Relaxed structures from a DFT study of AlH(CH3)Br adsorbed on Al-terminated Al3Ta(110)

They can include metastable forms and reference structures, such as a clean host or a free molecule. Learned potentials proposed many of the starting structures, and made any amorphous part.

A slab (Al67BrCH4Ta18), relaxed in rev-vdW-DF2 with the first 48 atoms held:
91
Lattice="10.8783 0 0 -2.7196 12.8247 0 0 0 25" pbc="T T F"
Al 1.36 2.138 6
Al 4.079 2.138 6
Al 6.799 2.138 6
Al 9.518 2.138 6
Al -1.36 6.412 6
Al 1.36 6.412 6
Al 4.079 6.412 6
Al 6.799 6.412 6
Al -1.36 10.687 6
Al 1.36 10.687 6
Al 4.079 10.687 6
Al 6.799 10.687 6
Al 0 0 7.36
Ta 2.72 0 7.36
Al 5.439 0 7.36
Ta 8.159 0 7.36
Ta 0 4.275 7.36
Al 2.72 4.275 7.36
Ta 5.439 4.275 7.36
Al 8.159 4.275 7.36
Al 0 8.55 7.36
Ta 2.72 8.55 7.36
Al 5.439 8.55 7.36
Ta 8.159 8.55 7.36
Al 1.36 2.138 8.72
Al 4.079 2.138 8.72
Al 6.799 2.138 8.72
Al 9.518 2.138 8.72
Al -1.36 6.412 8.72
Al 1.36 6.412 8.72
Al 4.079 6.412 8.72
Al 6.799 6.412 8.72
Al -1.36 10.687 8.72
Al 1.36 10.687 8.72
Al 4.079 10.687 8.72
Al 6.799 10.687 8.72
Ta 0 0 10.079
Al 2.72 0 10.079
Ta 5.439 0 10.079
Al 8.159 0 10.079
Al 0 4.275 10.079
Ta 2.72 4.275 10.079
Al 5.439 4.275 10.079
Ta 8.159 4.275 10.079
Ta 0 8.55 10.079
Al 2.72 8.55 10.079
Ta 5.439 8.55 10.079
Al 8.159 8.55 10.079
Al 1.36 2.133 11.445
Al 4.077 2.133 11.382
Al 6.802 2.14 11.408
Al 9.524 2.142 11.406
Al -1.36 6.416 11.417
Al 1.358 6.408 11.419
Al 4.078 6.411 11.412
Al 6.798 6.415 11.412
Al -1.361 10.69 11.428
Al 1.359 10.69 11.393
Al 4.081 10.685 11.414
Al 6.802 10.685 11.397
Ta -0.01 4.268 12.793
Ta 5.44 4.28 12.784
Ta 2.717 8.546 12.791
Ta 8.15 8.566 12.786
Ta 0.021 12.819 12.806
Ta 5.448 12.823 12.778
Al 0.012 0.006 12.99
Al 5.465 0 12.969
Al 2.711 4.267 13.039
Al 8.154 4.287 13.004
Al 5.431 8.542 12.996
Al -0.007 8.563 13.033
Al 6.81 2.139 14.045
Al 9.492 2.146 14.032
Al 4.123 2.155 13.974
Al 1.389 10.691 14.003
Al 6.775 10.675 14.016
Al -1.361 6.415 14.057
Al 1.352 6.408 14.059
Al 4.078 6.411 14.052
Al 6.807 6.427 14.051
Al -1.386 10.677 14.143
Al 4.083 10.688 14.054
Al 1.32 2.163 14.19
Al 2.6 0.25 15.58
H 1.46 1.634 15.847
Br -1.511 11.242 16.643
H 2.108 12.746 16.857
C 3.958 0.589 16.979
H 4.334 1.626 16.965
H 3.53 0.41 17.978

A slab (Al67BrCH4Ta18), relaxed in rev-vdW-DF2 with the first 48 atoms held:
91
Lattice="10.8783 0 0 -2.7196 12.8247 0 0 0 25" pbc="T T F"
Al 1.36 2.138 6
Al 4.079 2.138 6
Al 6.799 2.138 6
Al 9.518 2.138 6
Al -1.36 6.412 6
Al 1.36 6.412 6
Al 4.079 6.412 6
Al 6.799 6.412 6
Al -1.36 10.687 6
Al 1.36 10.687 6
Al 4.079 10.687 6
Al 6.799 10.687 6
Al 0 0 7.36
Ta 2.72 0 7.36
Al 5.439 0 7.36
Ta 8.159 0 7.36
Ta 0 4.275 7.36
Al 2.72 4.275 7.36
Ta 5.439 4.275 7.36
Al 8.159 4.275 7.36
Al 0 8.55 7.36
Ta 2.72 8.55 7.36
Al 5.439 8.55 7.36
Ta 8.159 8.55 7.36
Al 1.36 2.138 8.72
Al 4.079 2.138 8.72
Al 6.799 2.138 8.72
Al 9.518 2.138 8.72
Al -1.36 6.412 8.72
Al 1.36 6.412 8.72
Al 4.079 6.412 8.72
Al 6.799 6.412 8.72
Al -1.36 10.687 8.72
Al 1.36 10.687 8.72
Al 4.079 10.687 8.72
Al 6.799 10.687 8.72
Ta 0 0 10.079
Al 2.72 0 10.079
Ta 5.439 0 10.079
Al 8.159 0 10.079
Al 0 4.275 10.079
Ta 2.72 4.275 10.079
Al 5.439 4.275 10.079
Ta 8.159 4.275 10.079
Ta 0 8.55 10.079
Al 2.72 8.55 10.079
Ta 5.439 8.55 10.079
Al 8.159 8.55 10.079
Al 1.361 2.134 11.382
Al 4.079 2.134 11.446
Al 6.795 2.142 11.406
Al 9.516 2.139 11.41
Al -1.359 6.415 11.412
Al 1.36 6.417 11.418
Al 4.082 6.409 11.416
Al 6.801 6.41 11.413
Al -1.358 10.69 11.394
Al 1.361 10.691 11.427
Al 4.075 10.685 11.398
Al 6.797 10.684 11.412
Ta 0 4.279 12.785
Ta 5.45 4.269 12.791
Ta 8.161 8.547 12.79
Ta 2.728 8.565 12.788
Ta -0.021 12.82 12.807
Ta 5.431 12.821 12.778
Al 5.427 0.006 12.99
Al 10.852 0.001 12.968
Al 2.727 4.273 13.044
Al 8.165 4.282 13
Al 5.447 8.539 12.996
Al 0.008 8.566 13.031
Al 6.824 2.147 14.032
Al 9.508 2.138 14.047
Al 1.319 2.155 13.975
Al -1.39 10.69 14.003
Al 4.105 10.677 14.016
Al -1.355 6.417 14.052
Al 1.367 6.425 14.058
Al 4.076 6.419 14.057
Al 6.794 6.401 14.051
Al 1.385 10.679 14.142
Al 6.796 10.687 14.053
Al 4.121 2.166 14.19
Al 2.843 0.254 15.581
H 3.987 1.633 15.845
Br 1.509 11.238 16.642
H -2.091 12.738 16.875
C 1.491 0.591 16.986
H 1.103 1.623 16.967
H 1.927 0.424 17.983

A slab (Al67BrCH4Ta18), relaxed in rev-vdW-DF2 with the first 48 atoms held:
91
Lattice="10.8783 0 0 -2.7196 12.8247 0 0 0 25" pbc="T T F"
Al 1.36 2.138 6
Al 4.079 2.138 6
Al 6.799 2.138 6
Al 9.518 2.138 6
Al -1.36 6.412 6
Al 1.36 6.412 6
Al 4.079 6.412 6
Al 6.799 6.412 6
Al -1.36 10.687 6
Al 1.36 10.687 6
Al 4.079 10.687 6
Al 6.799 10.687 6
Al 0 0 7.36
Ta 2.72 0 7.36
Al 5.439 0 7.36
Ta 8.159 0 7.36
Ta 0 4.275 7.36
Al 2.72 4.275 7.36
Ta 5.439 4.275 7.36
Al 8.159 4.275 7.36
Al 0 8.55 7.36
Ta 2.72 8.55 7.36
Al 5.439 8.55 7.36
Ta 8.159 8.55 7.36
Al 1.36 2.138 8.72
Al 4.079 2.138 8.72
Al 6.799 2.138 8.72
Al 9.518 2.138 8.72
Al -1.36 6.412 8.72
Al 1.36 6.412 8.72
Al 4.079 6.412 8.72
Al 6.799 6.412 8.72
Al -1.36 10.687 8.72
Al 1.36 10.687 8.72
Al 4.079 10.687 8.72
Al 6.799 10.687 8.72
Ta 0 0 10.079
Al 2.72 0 10.079
Ta 5.439 0 10.079
Al 8.159 0 10.079
Al 0 4.275 10.079
Ta 2.72 4.275 10.079
Al 5.439 4.275 10.079
Ta 8.159 4.275 10.079
Ta 0 8.55 10.079
Al 2.72 8.55 10.079
Ta 5.439 8.55 10.079
Al 8.159 8.55 10.079
Al 1.361 2.141 11.427
Al 4.075 2.135 11.398
Al 6.796 2.134 11.412
Al 9.52 2.14 11.394
Al -1.358 6.409 11.382
Al 1.359 6.409 11.446
Al 4.075 6.417 11.406
Al 6.796 6.414 11.41
Al -1.359 10.692 11.418
Al 1.362 10.684 11.416
Al 4.081 10.685 11.413
Al 6.799 10.689 11.412
Ta 2.728 0.015 12.788
Ta -0.021 4.27 12.806
Ta 5.43 4.271 12.779
Ta 2.73 8.543 12.791
Ta 8.159 8.554 12.785
Ta 5.442 12.822 12.79
Al 0.008 0.017 13.031
Al 2.707 4.281 12.99
Al 8.132 4.276 12.968
Al 0.007 8.548 13.044
Al 5.445 8.556 13
Al 2.727 12.814 12.996
Al 4.104 2.127 14.017
Al 9.488 2.141 14.003
Al 4.104 6.422 14.032
Al 6.789 6.413 14.047
Al 9.477 6.43 13.975
Al 1.384 2.129 14.142
Al 6.795 2.138 14.053
Al -1.352 10.7 14.058
Al 1.356 10.694 14.057
Al 4.074 10.676 14.051
Al 6.804 10.691 14.052
Al 1.401 6.441 14.19
Al 0.119 4.53 15.581
H 1.265 5.907 15.845
Br 1.502 2.686 16.642
H 8.76 4.232 16.852
C 9.644 4.878 16.982
H 9.291 5.923 16.979
H -0.81 4.68 17.979

A slab (Al67BrCH4Ta18), relaxed in rev-vdW-DF2 with the first 48 atoms held:
91
Lattice="10.8783 0 0 -2.7196 12.8247 0 0 0 25" pbc="T T F"
Al 1.36 2.138 6
Al 4.079 2.138 6
Al 6.799 2.138 6
Al 9.518 2.138 6
Al -1.36 6.412 6
Al 1.36 6.412 6
Al 4.079 6.412 6
Al 6.799 6.412 6
Al -1.36 10.687 6
Al 1.36 10.687 6
Al 4.079 10.687 6
Al 6.799 10.687 6
Al 0 0 7.36
Ta 2.72 0 7.36
Al 5.439 0 7.36
Ta 8.159 0 7.36
Ta 0 4.275 7.36
Al 2.72 4.275 7.36
Ta 5.439 4.275 7.36
Al 8.159 4.275 7.36
Al 0 8.55 7.36
Ta 2.72 8.55 7.36
Al 5.439 8.55 7.36
Ta 8.159 8.55 7.36
Al 1.36 2.138 8.72
Al 4.079 2.138 8.72
Al 6.799 2.138 8.72
Al 9.518 2.138 8.72
Al -1.36 6.412 8.72
Al 1.36 6.412 8.72
Al 4.079 6.412 8.72
Al 6.799 6.412 8.72
Al -1.36 10.687 8.72
Al 1.36 10.687 8.72
Al 4.079 10.687 8.72
Al 6.799 10.687 8.72
Ta 0 0 10.079
Al 2.72 0 10.079
Ta 5.439 0 10.079
Al 8.159 0 10.079
Al 0 4.275 10.079
Ta 2.72 4.275 10.079
Al 5.439 4.275 10.079
Ta 8.159 4.275 10.079
Ta 0 8.55 10.079
Al 2.72 8.55 10.079
Ta 5.439 8.55 10.079
Al 8.159 8.55 10.079
Al 1.362 2.134 11.392
Al 4.082 2.143 11.42
Al 6.799 2.144 11.426
Al 9.518 2.131 11.399
Al -1.36 6.415 11.414
Al 1.361 6.414 11.417
Al 4.079 6.41 11.405
Al 6.8 6.41 11.395
Al -1.36 10.683 11.411
Al 1.361 10.688 11.415
Al 4.078 10.69 11.417
Al 6.801 10.682 11.411
Ta 2.713 0.01 12.779
Ta 8.171 0.003 12.778
Ta 0.001 4.274 12.779
Ta 5.439 4.268 12.829
Ta 8.16 8.55 12.788
Ta 2.719 8.555 12.795
Al 5.437 0.028 13.037
Al 8.166 4.247 12.992
Al 2.711 4.259 12.981
Al 0.001 8.552 13.011
Al 5.437 8.563 13.018
Al 8.161 12.805 12.985
Al 1.335 2.12 14.012
Al 9.555 2.118 14.022
Al -1.353 6.409 14.049
Al 4.062 6.419 14.026
Al 6.816 6.433 14.006
Al 4.023 2.126 14.126
Al 6.873 2.075 14.139
Al 1.355 6.408 14.058
Al -1.356 10.695 14.05
Al 1.357 10.699 14.053
Al 4.081 10.699 14.056
Al 6.797 10.694 14.051
Al 5.756 3.976 15.598
H 6.784 2.51 15.799
Br 3.88 2.62 16.636
H 7.329 5.59 16.905
C 6.363 5.097 17.105
H 5.627 5.886 17.332
H 6.487 4.481 18.01
